Relaxed structures: F-43m BN(110) on P63/mmc MoTe2(0001)

5 cells of BN(110) on 4 of MoTe2(0001), with [001] along [11-20]; the film is strained by −1.8% and −3.8% in the plane and +0.4% along its normal. The learned potential PET-MAD placed the film on the substrate, for up to three pairs of terminations. DFT then relaxed up to 6 Å on each side of the interface, with the rest of the substrate held and the rest of the film rigid, and the same atoms of each slab alone.

The interface (55 B, 16 Mo, 55 N and 32 Te atoms), relaxed in r2SCAN+rVV10:
158
Lattice="3.5458 0 0 0 12.2831 0 0 0 56" pbc="T T F"
Te 1.768 1.024 7.572
Te 3.541 4.094 7.572
Te 1.768 7.165 7.572
Te 3.541 10.236 7.572
Mo 3.539 2.048 9.361
Mo 1.766 5.119 9.361
Mo 3.539 8.19 9.361
Mo 1.766 11.26 9.361
Te 1.767 1.024 11.155
Te 3.54 4.094 11.155
Te 1.767 7.165 11.155
Te 3.54 10.236 11.155
Te 0 2.047 14.633
Te 1.773 5.118 14.633
Te 0 8.189 14.633
Te 1.773 11.259 14.633
Mo 1.773 1.024 16.428
Mo 0 4.094 16.428
Mo 1.773 7.165 16.428
Mo 0 10.236 16.428
Te 0 2.047 18.224
Te 1.773 5.118 18.224
Te 0 8.189 18.224
Te 1.773 11.259 18.224
Te 1.773 1.024 21.753
Te 0 4.094 21.753
Te 1.773 7.165 21.753
Te 0 10.236 21.753
Mo 0 2.047 23.548
Mo 1.773 5.118 23.548
Mo 0 8.189 23.548
Mo 1.773 11.259 23.548
Te 1.773 1.024 25.343
Te 0 4.094 25.343
Te 1.773 7.165 25.343
Te 0 10.236 25.343
Te 3.544 8.176 28.848
Te 3.545 2.036 28.852
Te 1.775 5.108 28.851
Te 1.773 11.252 28.851
Mo 1.771 1.018 30.648
Mo 0.002 4.082 30.643
Mo 1.771 7.157 30.645
Mo 0.001 10.22 30.64
Te 3.544 2.04 32.446
Te 1.776 5.111 32.431
Te 3.544 8.175 32.443
Te 1.774 11.246 32.425
N 1.792 1.602 35.868
N 1.791 4.056 35.864
N 1.792 6.517 35.864
N 1.791 8.974 35.864
N 1.788 11.428 35.879
B 2.472 0.374 36.092
B 2.478 2.83 36.083
B 2.472 5.286 36.087
B 2.478 7.746 36.078
B 2.473 10.2 36.092
N 3.541 0.377 37.146
B 0.868 1.603 37.118
N 3.543 2.832 37.144
B 0.87 4.059 37.117
N 3.542 5.286 37.144
B 0.867 6.516 37.116
N 3.543 7.746 37.141
B 0.868 8.974 37.116
N 3.541 10.201 37.146
B 0.866 11.431 37.126
N 1.751 6.515 38.45
N 1.752 8.972 38.45
B 2.644 0.375 38.463
N 1.753 1.603 38.451
B 2.642 2.832 38.461
N 1.752 4.061 38.451
B 2.642 5.288 38.462
B 2.643 7.743 38.459
B 2.643 10.2 38.463
N 1.754 11.43 38.455
N 3.531 0.377 39.731
B 0.879 1.605 39.731
N 3.531 2.834 39.731
B 0.879 4.062 39.731
N 3.531 5.29 39.731
B 0.879 6.518 39.731
N 3.531 7.747 39.731
B 0.879 8.975 39.731
N 3.531 10.204 39.731
B 0.879 11.432 39.731
B 2.652 0.377 41.012
N 1.758 1.605 41.013
B 2.652 2.833 41.012
N 1.758 4.062 41.013
B 2.652 5.29 41.012
N 1.758 6.519 41.013
B 2.652 7.747 41.012
N 1.758 8.975 41.013
B 2.652 10.203 41.012
N 1.758 11.432 41.013
N 3.531 0.377 42.294
B 0.879 1.605 42.294
N 3.531 2.834 42.294
B 0.879 4.062 42.294
N 3.531 5.29 42.294
B 0.879 6.518 42.294
N 3.531 7.747 42.294
B 0.879 8.975 42.294
N 3.531 10.204 42.294
B 0.879 11.432 42.294
B 2.652 0.377 43.575
N 1.758 1.605 43.575
B 2.652 2.833 43.575
N 1.758 4.062 43.575
B 2.652 5.29 43.575
N 1.758 6.519 43.575
B 2.652 7.747 43.575
N 1.758 8.975 43.575
B 2.652 10.203 43.575
N 1.758 11.432 43.575
N 3.531 0.377 44.857
B 0.879 1.605 44.857
N 3.531 2.834 44.857
B 0.879 4.062 44.857
N 3.531 5.29 44.857
B 0.879 6.518 44.857
N 3.531 7.747 44.857
B 0.879 8.975 44.857
N 3.531 10.204 44.857
B 0.879 11.432 44.857
B 2.649 0.377 46.115
N 1.757 1.606 46.135
B 2.649 2.834 46.115
N 1.757 4.062 46.135
B 2.649 5.291 46.115
N 1.757 6.519 46.135
B 2.649 7.747 46.115
N 1.757 8.976 46.135
B 2.649 10.204 46.115
N 1.757 11.432 46.135
N 3.545 0.378 47.435
N 3.545 2.834 47.435
N 3.545 5.291 47.435
N 3.545 7.748 47.435
N 3.545 10.204 47.435
B 0.875 1.606 47.456
B 0.875 4.063 47.456
B 0.875 6.52 47.456
B 0.875 8.976 47.456
B 0.875 11.433 47.456
B 2.463 0.378 48.483
B 2.463 2.835 48.483
B 2.463 5.291 48.483
B 2.463 7.748 48.483
B 2.463 10.205 48.483
N 1.79 1.606 48.721
N 1.79 4.063 48.721
N 1.79 6.52 48.721
N 1.79 8.976 48.721
N 1.79 11.433 48.721

The strained slab of F-43m BN(110) alone (55 B and 55 N atoms), relaxed in r2SCAN+rVV10:
110
Lattice="3.5458 0 0 0 12.2831 0 0 0 25.92" pbc="T T F"
N 1.786 1.607 6.529
N 1.786 4.063 6.53
N 1.786 6.52 6.529
N 1.787 8.976 6.529
N 1.787 11.433 6.529
B 2.466 0.379 6.755
B 2.467 2.835 6.756
B 2.467 5.292 6.756
B 2.467 7.748 6.755
B 2.467 10.205 6.754
N 3.536 0.379 7.811
B 0.863 1.607 7.784
N 3.536 2.835 7.812
B 0.862 4.064 7.784
N 3.536 5.293 7.813
B 0.863 6.521 7.784
N 3.536 7.749 7.811
B 0.863 8.977 7.783
N 3.536 10.205 7.811
B 0.863 11.434 7.782
B 2.64 0.379 9.129
N 1.75 1.607 9.116
B 2.639 2.836 9.13
N 1.75 4.064 9.117
B 2.639 5.292 9.13
N 1.75 6.521 9.117
B 2.64 7.749 9.129
N 1.75 8.977 9.116
B 2.64 10.205 9.129
N 1.749 11.434 9.116
N 3.526 0.379 10.397
B 0.874 1.607 10.397
N 3.526 2.836 10.397
B 0.874 4.064 10.397
N 3.526 5.292 10.397
B 0.874 6.52 10.397
N 3.526 7.749 10.397
B 0.874 8.977 10.397
N 3.526 10.206 10.397
B 0.874 11.434 10.397
B 2.647 0.379 11.678
N 1.754 1.607 11.679
B 2.647 2.836 11.678
N 1.754 4.064 11.679
B 2.647 5.292 11.678
N 1.754 6.521 11.679
B 2.647 7.749 11.678
N 1.754 8.977 11.679
B 2.647 10.205 11.678
N 1.754 11.434 11.679
N 3.526 0.379 12.96
B 0.874 1.607 12.96
N 3.526 2.836 12.96
B 0.874 4.064 12.96
N 3.526 5.292 12.96
B 0.874 6.52 12.96
N 3.526 7.749 12.96
B 0.874 8.977 12.96
N 3.526 10.206 12.96
B 0.874 11.434 12.96
B 2.647 0.379 14.241
N 1.754 1.607 14.242
B 2.647 2.836 14.241
N 1.754 4.064 14.242
B 2.647 5.292 14.241
N 1.754 6.521 14.242
B 2.647 7.749 14.241
N 1.754 8.977 14.242
B 2.647 10.205 14.241
N 1.754 11.434 14.242
N 3.526 0.379 15.523
B 0.874 1.607 15.523
N 3.526 2.836 15.523
B 0.874 4.064 15.523
N 3.526 5.292 15.523
B 0.874 6.52 15.523
N 3.526 7.749 15.523
B 0.874 8.977 15.523
N 3.526 10.206 15.523
B 0.874 11.434 15.523
B 2.644 0.379 16.781
N 1.752 1.608 16.801
B 2.644 2.836 16.781
N 1.752 4.064 16.801
B 2.644 5.293 16.781
N 1.752 6.521 16.801
B 2.644 7.749 16.781
N 1.752 8.978 16.801
B 2.644 10.206 16.781
N 1.752 11.434 16.801
N 3.54 0.38 18.101
B 0.87 1.608 18.122
N 3.54 2.836 18.101
B 0.87 4.065 18.122
N 3.54 5.293 18.101
B 0.87 6.522 18.122
N 3.54 7.75 18.101
B 0.87 8.978 18.122
N 3.54 10.206 18.101
B 0.87 11.435 18.122
B 2.459 0.38 19.149
B 2.459 2.837 19.149
B 2.459 5.293 19.149
B 2.459 7.75 19.149
B 2.459 10.207 19.149
N 1.785 1.608 19.387
N 1.785 4.065 19.387
N 1.785 6.522 19.387
N 1.785 8.978 19.387
N 1.785 11.435 19.387
